Relaxed surfaces of Rb2NaLiCa4I12 (C2/m)

Miller indices refer to the conventional cell with roughly a = 15.7 Å, b = 9.0 Å, c = 24.2 Å, beta = 96.0°. A slab's termination, or an adsorbate's site, needn't be the most stable one. Unless it was free, the lattice is the bulk crystal's, which may come from another functional.

A (22-3) slab (24 Ca, 72 I, 6 Li, 6 Na and 12 Rb atoms), relaxed in r2SCAN+rVV10 with the first 62 atoms held:
120
Lattice="9.0256 0 0 0.1835 52.5937 0 0 0 29.7049" pbc="T T F"
I 4.483 15.686 12.41
Rb 6.78 25.952 12.375
I 8.936 2.546 12.536
I 8.99 15.709 12.534
I 9.099 42.06 12.522
I 4.513 2.544 12.589
I 4.602 28.843 12.595
I 9.059 28.803 12.573
I 4.465 42.059 12.584
Na 2.22 4.696 13.058
Ca 6.733 4.696 13.058
Na 2.311 30.992 13.058
Ca 6.824 30.992 13.058
I 8.952 6.847 13.527
I 0.158 19.926 13.532
I 9.047 33.142 13.521
I 4.59 33.182 13.543
I 4.529 6.846 13.58
I 4.55 19.925 13.594
I 4.659 46.276 13.582
Rb 6.869 36.033 13.741
I 9.166 46.299 13.706
Ca 2.286 22.104 14.095
Ca 2.401 48.385 14.058
Ca 6.914 48.404 14.079
Li 4.351 17.234 14.642
I 4.541 24.208 14.589
I 9.105 24.258 14.584
I 4.645 50.496 14.569
I 9.19 50.561 14.577
Rb 2.361 27.068 14.801
Rb 8.928 10.186 14.904
I 2.183 12.995 15.12
I 6.747 13.045 15.116
Li 6.937 20.019 15.063
I 2.282 39.286 15.128
I 6.826 39.35 15.135
Ca 9.002 15.149 15.61
Ca 4.558 41.443 15.626
Ca 9.071 41.462 15.647
Rb 4.42 1.221 15.964
I 2.306 43.548 15.999
I 6.739 17.328 16.111
I 6.76 30.408 16.125
I 6.813 43.571 16.123
I 2.241 4.111 16.184
I 6.698 4.071 16.162
I 2.105 17.327 16.172
I 2.336 30.406 16.178
Ca 4.464 6.261 16.647
Na 8.977 6.261 16.647
Ca 4.556 32.558 16.647
Na 9.068 32.558 16.647
I 6.687 8.41 17.11
I 2.229 8.451 17.132
I 6.775 34.709 17.116
I 7.007 47.788 17.121
I 2.299 21.544 17.171
I 2.352 34.708 17.169
I 2.373 47.787 17.183
Rb 4.508 11.301 17.329
I 6.805 21.567 17.295
I 2.287 36.5 7.774
I 6.807 36.367 8.022
Ca 4.604 38.399 8.711
Ca 8.999 38.425 8.673
I 6.788 40.565 8.753
I 2.298 40.499 8.962
I 2.456 44.868 9.75
I 7.02 44.906 9.874
Ca 4.635 46.763 10.588
Li 0.348 46.172 10.904
Rb 2.246 35.032 11.047
Li 6.769 42.487 11.032
I 2.393 48.935 10.973
I 6.849 48.96 10.968
I 4.48 11.73 11.143
Rb 4.646 51.867 11.242
I 8.991 11.649 11.338
I 9.127 37.751 11.641
I 4.457 37.711 11.681
Ca 2.248 13.544 12.139
Ca 6.712 13.548 12.124
Ca 2.276 40.042 12.082
Ca 4.596 23.616 17.577
Ca 9.021 23.618 17.559
Ca 9.145 49.965 17.649
I 2.333 52.096 18.133
I 7.011 52.178 18.119
I 2.297 25.669 18.318
Li 2.085 45.137 18.331
I 6.81 25.596 18.42
Rb 6.738 38.052 18.536
Rb 0.054 2.549 18.73
I 8.931 40.833 18.744
Li 4.77 47.709 18.728
I 4.644 40.914 18.779
Ca 6.823 43.296 19.122
Rb 2.202 29.147 19.565
I 4.378 5.824 19.734
I 4.493 31.981 19.772
I 4.488 45.105 19.775
I 9.004 5.865 19.892
I 9.13 32.018 19.941
Ca 2.269 34.251 20.13
I 9.101 44.872 20.147
Ca 2.17 8.068 20.185
Na 6.737 8.082 20.232
Na 6.832 34.171 20.24
I 9.034 10.1 20.633
I 4.402 10.068 20.728
I 9.163 49.328 20.732
Rb 2.287 39.203 20.785
I 9.099 36.253 20.86
I 4.504 36.17 20.964
I 4.678 49.281 21.014
Ca 2.444 51.482 21.099
Ca 6.879 51.515 21.078
I 8.999 0.716 22.045
I 4.469 0.772 21.983

A (401) slab (24 Ca, 72 I, 6 Li, 6 Na and 12 Rb atoms), relaxed in r2SCAN+rVV10 with the first 40 atoms held:
120
Lattice="9.05 0 0 -4.525 49.8601 0 0 0 26.1478" pbc="T T F"
Rb 4.525 43.015 11.725
I 4.525 11.981 11.943
I -2.153 36.869 11.896
I 2.153 36.869 11.896
Rb 4.525 2.173 12.033
I 0 11.933 11.977
I -2.259 45.799 12.236
I 2.259 45.799 12.236
I 0 20.917 12.329
I 4.525 20.859 12.307
I 2.275 4.936 12.561
I 6.775 4.936 12.561
I 0 29.833 12.624
I 4.525 29.823 12.618
Ca 2.285 14.001 12.767
Ca 6.765 14.001 12.767
Ca 0 38.936 12.752
Li 0 9.202 12.936
Ca 2.263 22.937 13.074
Ca 6.788 22.937 13.074
Na 0 47.867 13.074
Na 4.525 47.867 13.074
Li 4.525 36.671 13.212
Ca 4.525 6.937 13.396
Ca -2.24 31.872 13.381
Ca 2.24 31.872 13.381
I 0 16.05 13.53
I 4.525 16.04 13.524
I -2.25 40.937 13.587
I 2.25 40.937 13.587
I 0 25.014 13.841
I 4.525 24.956 13.819
I 2.266 0.074 13.912
I 6.784 0.074 13.912
Rb 0 43.7 14.115
I 0 33.893 14.204
I 4.525 33.94 14.171
I 2.372 9.004 14.251
I 6.678 9.004 14.251
Rb 0 2.858 14.423
I 2.328 10.988 7.922
I 6.722 10.988 7.922
I 4.525 36.191 7.899
I 0 36.15 8.002
I 0 45.262 8.107
Rb 0 17.202 8.151
I 2.3 19.863 8.318
I 6.75 19.863 8.318
I 0 4.358 8.517
Rb 4.525 26.254 8.505
I 4.525 44.965 8.458
I -2.295 28.959 8.644
I 2.295 28.959 8.644
I 4.525 4.186 8.736
Ca 4.525 12.73 8.984
Ca -2.348 37.945 9.073
Ca 2.348 37.945 9.073
Li 0 11.12 9.226
Na 0 21.659 9.324
Na 4.525 21.758 9.284
I 4.525 40.113 9.423
Ca -2.269 46.858 9.375
Ca 2.269 46.858 9.375
Ca 2.248 6.027 9.696
Ca 6.802 6.027 9.696
Ca 4.525 30.705 9.656
Li 0 33.887 9.651
I 2.34 14.934 9.76
I 6.71 14.934 9.76
I 0 39.995 9.75
I 4.525 48.933 9.969
I 0 48.959 10.034
I 2.24 23.935 10.064
I 6.81 23.935 10.064
Rb 4.525 17.809 10.288
I 0 8.126 10.353
I -2.412 32.945 10.443
I 2.412 32.945 10.443
I 4.525 8.048 10.464
Rb 0 26.885 10.532
Rb 4.525 18.989 15.616
I 2.113 12.928 15.705
I 6.937 12.928 15.705
I 0 37.825 15.684
I 4.525 37.747 15.794
Rb 0 28.064 15.86
I 2.285 21.938 16.084
I 6.765 21.938 16.084
I 0 46.774 16.114
I 4.525 46.801 16.179
I 4.525 5.878 16.397
I -2.185 30.94 16.388
I 2.185 30.94 16.388
Li 4.525 11.986 16.497
Ca 0 15.168 16.492
Ca -2.277 39.846 16.452
Ca 2.277 39.846 16.452
I 0 5.76 16.725
Na 4.525 24.214 16.824
Ca -2.269 48.875 16.773
Ca 2.269 48.875 16.773
Na 0 24.115 16.864
Li 4.525 34.753 16.922
Ca 2.177 7.928 17.075
Ca 6.873 7.928 17.075
Ca 0 33.143 17.164
I 0 41.687 17.411
I 2.23 16.914 17.504
I 6.82 16.914 17.504
Rb 0 19.619 17.643
I 4.525 41.515 17.63
I 0 0.908 17.69
I -2.225 26.011 17.83
I 2.225 26.011 17.83
I 4.525 0.611 18.04
Rb 4.525 28.671 17.997
I 4.525 9.723 18.145
I 0 9.683 18.248
I -2.197 34.885 18.226
I 2.197 34.885 18.226
